Relaxed structures from a DFT study of gaseous IrF4; name: iridium tetrafluoride

They can include metastable forms and fragments. An ion may have rearranged or come apart. Learned potentials proposed many of the starting structures.

The neutral form of IrF4 (4 F and 1 Ir atoms, quartet), relaxed in ωB97X-D3(BJ):
5
pbc="F F F"
Ir 0 0 0
F -1.677 0.689 0.286
F 0.127 -0.43 1.78
F -0.127 0.43 -1.78
F 1.677 -0.689 -0.286

The cation of IrF4 (4 F and 1 Ir atoms, charge +1, triplet), relaxed in ωB97X-D3(BJ):
5
pbc="F F F"
Ir 0 0 0
F -1.618 0.685 0.271
F 0.118 -0.403 1.727
F -0.118 0.403 -1.727
F 1.617 -0.685 -0.271

The anion of IrF4 (4 F and 1 Ir atoms, charge -1, triplet), relaxed in ωB97X-D3(BJ):
5
pbc="F F F"
Ir 0.001 0.001 0
F -1.567 1.015 0.397
F -0.083 -0.668 1.783
F 0.082 0.666 -1.784
F 1.567 -1.013 -0.397
